Relaxed surfaces of CeMgRu (C2/m)

Miller indices refer to the conventional cell with roughly a = 10.8 Å, b = 5.1 Å, c = 5.0 Å, beta = 105.2°. A slab's termination, or an adsorbate's site, needn't be the most stable one. Unless it was free, the lattice is the bulk crystal's, which may come from another functional.

A (100) slab (4 Ce, 4 Mg and 4 Ru atoms), relaxed in RPBE with the first 6 atoms held:
12
Lattice="5.04 0 0 0 5.0334 0 0 0 24.7555" pbc="T T F"
Ru 0 1.586 10.229
Ce 0 3.72 10.888
Mg 2.52 1.251 11.421
Mg 2.52 3.783 13.335
Ce 0 1.313 13.867
Ru 0 3.447 14.527
Mg 0 0.237 7.805
Ce 2.52 2.796 8.419
Ru 2.52 4.932 8.99
Ru 2.52 0.102 15.766
Ce 2.52 2.237 16.336
Mg 0 4.797 16.95

A (100) slab (4 Ce, 4 Mg and 4 Ru atoms), relaxed in RPBE with the first 7 atoms held:
12
Lattice="5.04 0 0 0 5.0334 0 0 0 24.7555" pbc="T T F"
Mg 0 0.237 6.555
Ce 2.52 2.796 7.169
Ru 2.52 4.932 7.74
Ru 0 1.586 8.979
Ce 0 3.72 9.638
Mg 2.52 1.251 10.171
Mg 2.52 3.783 12.085
Ce 0 1.246 12.656
Ru 0 3.375 13.365
Ru 2.52 0.04 14.556
Ce 2.52 2.185 15.099
Mg 0 4.757 15.754

A (100) slab with CO added as an adsorbate (1 C, 4 Ce, 4 Mg, 1 O and 4 Ru atoms), relaxed in RPBE with the first 7 atoms held:
14
Lattice="0 5.0334 0 -5.04 0 0 0 0 24.7555" pbc="T T F"
Mg 0 0.237 6.555
Ce -2.52 2.796 7.169
Ru -2.52 4.932 7.74
Ru 0 1.586 8.979
Ce 0 3.72 9.638
Mg -2.52 1.251 10.171
Mg -2.52 3.783 12.085
Ce -0.003 1.063 12.447
Ru 0 3.143 13.275
Ce -2.521 1.966 14.847
Ru -2.52 4.515 15.001
Mg -0.001 4.543 15.642
C -2.533 4.499 16.895
O -2.541 4.48 18.08

A (100) slab with CO added as an adsorbate (1 C, 4 Ce, 4 Mg, 1 O and 4 Ru atoms), relaxed in RPBE with the first 7 atoms held:
14
Lattice="0 5.0334 0 -5.04 0 0 0 0 24.7555" pbc="T T F"
Mg 0 0.237 6.555
Ce -2.52 2.796 7.169
Ru -2.52 4.932 7.74
Ru 0 1.586 8.979
Ce 0 3.72 9.638
Mg -2.52 1.251 10.171
Mg -2.52 3.783 12.085
Ce 0 1.31 12.757
Ru 0 3.98 13.207
Ru -2.52 0.006 14.553
C 0 2.578 14.827
Ce -2.52 2.879 15.38
Mg 0 0.173 15.715
O 0 3.022 16.13

A (100) slab (4 Ce, 4 Mg and 4 Ru atoms), relaxed in RPBE with the first 7 atoms held:
12
Lattice="0 5.0334 0 -5.04 0 0 0 0 24.7555" pbc="T T F"
Mg 0 0.237 6.555
Ce -2.52 2.796 7.169
Ru -2.52 4.932 7.74
Ru 0 1.586 8.979
Ce 0 3.72 9.638
Mg -2.52 1.251 10.171
Mg -2.52 3.783 12.085
Ce 0 1.256 12.659
Ru 0 3.388 13.363
Ru -2.522 0.05 14.549
Ce -2.52 2.191 15.098
Mg -0.002 4.77 15.748
